Relaxed structures: R-3m PtCoO2(01-12) on Amm2 BaTiO3(010)

4 cells of PtCoO2(01-12) on 3 of BaTiO3(010), with [2-1-10] along [001]; the film is strained by +0.9% and −3.3% in the plane and +1.4% along its normal. The learned potential PET-MAD placed the film on the substrate, for up to three pairs of terminations. DFT then relaxed up to 6 Å on each side of the interface, with the rest of the substrate held and the rest of the film rigid, and the same atoms of each slab alone.

The strained slab of R-3m PtCoO2(01-12) alone (20 Co, 40 O and 20 Pt atoms), relaxed in r2SCAN+rVV10:
80
Lattice="0 5.6833 0 -11.9147 0 0 0 0 24" pbc="T T F"
O -11.344 0.371 6.693
O -5.387 0.371 6.694
O -11.344 3.213 6.694
O -5.386 3.213 6.693
Pt -9.496 0.371 7.311
Pt -3.539 0.371 7.311
Co -6.411 1.792 7.259
Co -0.454 1.792 7.259
Pt -9.496 3.213 7.311
Pt -3.539 3.213 7.311
Co -6.411 4.633 7.259
Co -0.454 4.634 7.259
O -7.57 0.371 7.795
O -1.613 0.371 7.795
O -7.571 3.213 7.795
O -1.613 3.213 7.795
O -5.968 1.792 9.07
O -0.01 1.792 9.07
O -5.968 4.634 9.07
O -0.011 4.633 9.07
Co -7.065 0.371 9.611
Co -1.107 0.371 9.611
Pt -10.046 1.792 9.647
Pt -4.089 1.792 9.647
Co -7.065 3.213 9.611
Co -1.108 3.212 9.611
Pt -10.047 4.633 9.647
Pt -4.089 4.633 9.647
O -8.159 1.792 10.191
O -2.202 1.792 10.191
O -8.159 4.633 10.191
O -2.202 4.633 10.191
O -6.533 0.371 11.439
O -0.576 0.371 11.44
O -6.533 3.212 11.439
O -0.576 3.212 11.439
Pt -10.605 0.371 12.001
Pt -4.648 0.371 12.001
Co -7.626 1.792 12.002
Co -1.669 1.792 12.002
Pt -10.605 3.212 12.001
Pt -4.648 3.212 12.001
Co -7.626 4.633 12.002
Co -1.669 4.633 12.002
O -8.718 0.37 12.559
O -2.761 0.37 12.559
O -8.718 3.212 12.559
O -2.761 3.212 12.559
O -7.086 1.791 13.8
O -1.128 1.791 13.8
O -7.086 4.633 13.8
O -1.128 4.633 13.8
Pt -11.152 1.79 14.336
Pt -5.195 1.79 14.336
Pt -11.152 4.632 14.336
Pt -5.195 4.632 14.336
Co -8.17 0.37 14.379
Co -2.212 0.37 14.379
Co -8.17 3.211 14.379
Co -2.212 3.211 14.379
O -9.263 1.79 14.927
O -3.305 1.79 14.927
O -9.263 4.632 14.927
O -3.305 4.632 14.927
O -7.639 0.368 16.197
O -1.681 0.368 16.197
O -7.639 3.21 16.197
O -1.681 3.21 16.197
Pt -11.671 0.371 16.67
Pt -5.714 0.371 16.67
Co -8.801 1.787 16.724
Co -2.844 1.787 16.724
Pt -11.671 3.212 16.67
Pt -5.714 3.212 16.67
Co -8.801 4.629 16.724
Co -2.844 4.629 16.724
O -9.828 0.367 17.29
O -3.871 0.367 17.29
O -9.828 3.208 17.29
O -3.871 3.208 17.29
